Relaxed structures: Rb2CaH2Cl2

In Rb2CaH2Cl2, every Rb atom was replaced by Na, Ag or Cs. Each began in the structure of Rb2CaH2Cl2, and the atoms and the lattice relaxed within its symmetry.

Rb2CaH2Cl2 (P4/mmm), unstable to distortion according to a learned potential, relaxed in r2SCAN+D3(BJ) (VASP) (doubtful):
{"group": "P4/mmm", "cell": {"a": 4.555, "c": 9.513}, "sites": [["Ca", "1b", 0, 0, 0.5], ["Cl", "2g", 0, 0, 0.2129], ["H", "2e", 0, 0.5, 0.5], ["Rb", "2h", 0.5, 0.5, 0.2606]]}

Rb2CaH2Cl2 (P4/mmm), unstable to distortion according to a learned potential, relaxed in PBE+D3(BJ) (GPAW):
{"group": "P4/mmm", "cell": {"a": 4.549, "c": 9.296}, "sites": [["Ca", "1b", 0, 0, 0.5], ["Cl", "2g", 0, 0, 0.2062], ["H", "2e", 0, 0.5, 0.5], ["Rb", "2h", 0.5, 0.5, 0.2555]]}

Rb2CaH2Cl2 (P4/mmm), unstable to distortion according to a learned potential, relaxed in LDA (VASP):
{"group": "P4/mmm", "cell": {"a": 4.455, "c": 9.362}, "sites": [["Ca", "1b", 0, 0, 0.5], ["Cl", "2g", 0, 0, 0.2152], ["H", "2e", 0, 0.5, 0.5], ["Rb", "2h", 0.5, 0.5, 0.2659]]}

Rb2CaH2Cl2 (P4/mmm), unstable to distortion according to a learned potential, relaxed in r2SCAN+rVV10 (VASP):
{"group": "P4/mmm", "cell": {"a": 4.557, "c": 9.579}, "sites": [["Ca", "1b", 0, 0, 0.5], ["Cl", "2g", 0, 0, 0.2151], ["H", "2e", 0, 0.5, 0.5], ["Rb", "2h", 0.5, 0.5, 0.2624]]}

Rb2CaH2Cl2 (P4/mmm), unstable to distortion according to a learned potential, relaxed in PBE+D4 (CP2K):
{"group": "P4/mmm", "cell": {"a": 4.611, "c": 9.839}, "sites": [["Ca", "1b", 0, 0, 0.5], ["Cl", "2g", 0, 0, 0.2215], ["H", "2e", 0, 0.5, 0.5], ["Rb", "2h", 0.5, 0.5, 0.2652]]}

Na2CaH2Cl2 (P4/mmm), unstable to distortion according to a learned potential, relaxed in r2SCAN+D3(BJ) (VASP):
{"group": "P4/mmm", "cell": {"a": 4.143, "c": 9.292}, "sites": [["Ca", "1b", 0, 0, 0.5], ["Cl", "2g", 0, 0, 0.2073], ["H", "2e", 0, 0.5, 0.5], ["Na", "2h", 0.5, 0.5, 0.2626]]}

Na2CaH2Cl2 (P4/mmm), unstable to distortion according to a learned potential, relaxed in PBE+D3(BJ) (GPAW):
{"group": "P4/mmm", "cell": {"a": 4.133, "c": 9.141}, "sites": [["Ca", "1b", 0, 0, 0.5], ["Cl", "2g", 0, 0, 0.2027], ["H", "2e", 0, 0.5, 0.5], ["Na", "2h", 0.5, 0.5, 0.2618]]}

Na2CaH2Cl2 (P4/mmm), unstable to distortion according to a learned potential, relaxed in LDA (VASP):
{"group": "P4/mmm", "cell": {"a": 4.089, "c": 9.053}, "sites": [["Ca", "1b", 0, 0, 0.5], ["Cl", "2g", 0, 0, 0.207], ["H", "2e", 0, 0.5, 0.5], ["Na", "2h", 0.5, 0.5, 0.2675]]}

Na2CaH2Cl2 (P4/mmm), unstable to distortion according to a learned potential, relaxed in r2SCAN+rVV10 (VASP):
{"group": "P4/mmm", "cell": {"a": 4.15, "c": 9.42}, "sites": [["Ca", "1b", 0, 0, 0.5], ["Cl", "2g", 0, 0, 0.2116], ["H", "2e", 0, 0.5, 0.5], ["Na", "2h", 0.5, 0.5, 0.2671]]}

Na2CaH2Cl2 (P4/mmm), unstable to distortion according to a learned potential, relaxed in PBE+D4 (CP2K):
{"group": "P4/mmm", "cell": {"a": 4.199, "c": 9.657}, "sites": [["Ca", "1b", 0, 0, 0.5], ["Cl", "2g", 0, 0, 0.2174], ["H", "2e", 0, 0.5, 0.5], ["Na", "2h", 0.5, 0.5, 0.2711]]}

Ag2CaH2Cl2 (P4/mmm), unstable to distortion according to a learned potential, relaxed in PBE+D3(BJ) (GPAW):
{"group": "P4/mmm", "cell": {"a": 4.054, "c": 8.675}, "sites": [["Ag", "2h", 0.5, 0.5, 0.3335], ["Ca", "1b", 0, 0, 0.5], ["Cl", "2g", 0, 0, 0.2008], ["H", "2e", 0, 0.5, 0.5]]}

Ag2CaH2Cl2 (P4/mmm), unstable to distortion according to a learned potential, relaxed in LDA (VASP):
{"group": "P4/mmm", "cell": {"a": 3.95, "c": 8.574}, "sites": [["Ag", "2h", 0.5, 0.5, 0.3393], ["Ca", "1b", 0, 0, 0.5], ["Cl", "2g", 0, 0, 0.2033], ["H", "2e", 0, 0.5, 0.5]]}

Ag2CaH2Cl2 (P4/mmm), unstable to distortion according to a learned potential, relaxed in r2SCAN+rVV10 (VASP):
{"group": "P4/mmm", "cell": {"a": 4.06, "c": 8.757}, "sites": [["Ag", "2h", 0.5, 0.5, 0.3335], ["Ca", "1b", 0, 0, 0.5], ["Cl", "2g", 0, 0, 0.2039], ["H", "2e", 0, 0.5, 0.5]]}

Ag2CaH2Cl2 (P4/mmm), unstable to distortion according to a learned potential, relaxed in PBE+D4 (CP2K):
{"group": "P4/mmm", "cell": {"a": 4.068, "c": 8.748}, "sites": [["Ag", "2h", 0.5, 0.5, 0.3337], ["Ca", "1b", 0, 0, 0.5], ["Cl", "2g", 0, 0, 0.2034], ["H", "2e", 0, 0.5, 0.5]]}

Cs2CaH2Cl2 (P4/mmm), unstable to distortion according to a learned potential, relaxed in r2SCAN+D3(BJ) (VASP):
{"group": "P4/mmm", "cell": {"a": 4.76, "c": 9.567}, "sites": [["Ca", "1b", 0, 0, 0.5], ["Cl", "2g", 0, 0, 0.2151], ["Cs", "2h", 0.5, 0.5, 0.2543], ["H", "2e", 0, 0.5, 0.5]]}

Cs2CaH2Cl2 (P4/mmm), unstable to distortion according to a learned potential, relaxed in LDA (VASP):
{"group": "P4/mmm", "cell": {"a": 4.641, "c": 9.26}, "sites": [["Ca", "1b", 0, 0, 0.5], ["Cl", "2g", 0, 0, 0.2124], ["Cs", "2h", 0.5, 0.5, 0.2566], ["H", "2e", 0, 0.5, 0.5]]}

Cs2CaH2Cl2 (P4/mmm), unstable to distortion according to a learned potential, relaxed in r2SCAN+rVV10 (VASP):
{"group": "P4/mmm", "cell": {"a": 4.753, "c": 9.539}, "sites": [["Ca", "1b", 0, 0, 0.5], ["Cl", "2g", 0, 0, 0.2144], ["Cs", "2h", 0.5, 0.5, 0.2549], ["H", "2e", 0, 0.5, 0.5]]}

Cs2CaH2Cl2 (P4/mmm), unstable to distortion according to a learned potential, relaxed in PBE+D4 (CP2K):
{"group": "P4/mmm", "cell": {"a": 4.819, "c": 9.774}, "sites": [["Ca", "1b", 0, 0, 0.5], ["Cl", "2g", 0, 0, 0.2205], ["Cs", "2h", 0.5, 0.5, 0.2563], ["H", "2e", 0, 0.5, 0.5]]}

Cs2CaH2Cl2 (P4/mmm), held on the lattice of Rb2CaH2Cl2, relaxed in r2SCAN+D3(BJ) (VASP):
{"group": "P4/mmm", "cell": {"a": 4.555, "c": 9.514}, "sites": [["Ca", "1b", 0, 0, 0.5], ["Cl", "2g", 0, 0, 0.2089], ["Cs", "2h", 0.5, 0.5, 0.2506], ["H", "2e", 0, 0.5, 0.5]]}

Cs2CaH2Cl2 (P4/mmm), held on the lattice of Rb2CaH2Cl2, relaxed in PBE+D3(BJ) (GPAW):
{"group": "P4/mmm", "cell": {"a": 4.549, "c": 9.294}, "sites": [["Ca", "1b", 0, 0, 0.5], ["Cl", "2g", 0, 0, 0.2025], ["Cs", "2h", 0.5, 0.5, 0.2482], ["H", "2e", 0, 0.5, 0.5]]}

Cs2CaH2Cl2 (P4/mmm), held on the lattice of Rb2CaH2Cl2, relaxed in LDA (VASP):
{"group": "P4/mmm", "cell": {"a": 4.455, "c": 9.366}, "sites": [["Ca", "1b", 0, 0, 0.5], ["Cl", "2g", 0, 0, 0.2107], ["Cs", "2h", 0.5, 0.5, 0.2584], ["H", "2e", 0, 0.5, 0.5]]}

Cs2CaH2Cl2 (P4/mmm), held on the lattice of Rb2CaH2Cl2, relaxed in r2SCAN+rVV10 (VASP):
{"group": "P4/mmm", "cell": {"a": 4.558, "c": 9.578}, "sites": [["Ca", "1b", 0, 0, 0.5], ["Cl", "2g", 0, 0, 0.2106], ["Cs", "2h", 0.5, 0.5, 0.252], ["H", "2e", 0, 0.5, 0.5]]}

Cs2CaH2Cl2 (P4/mmm), held on the lattice of Rb2CaH2Cl2, relaxed in PBE+D4 (CP2K):
{"group": "P4/mmm", "cell": {"a": 4.611, "c": 9.773}, "sites": [["Ca", "1b", 0, 0, 0.5], ["Cl", "2g", 0, 0, 0.2157], ["Cs", "2h", 0.5, 0.5, 0.2539], ["H", "2e", 0, 0.5, 0.5]]}
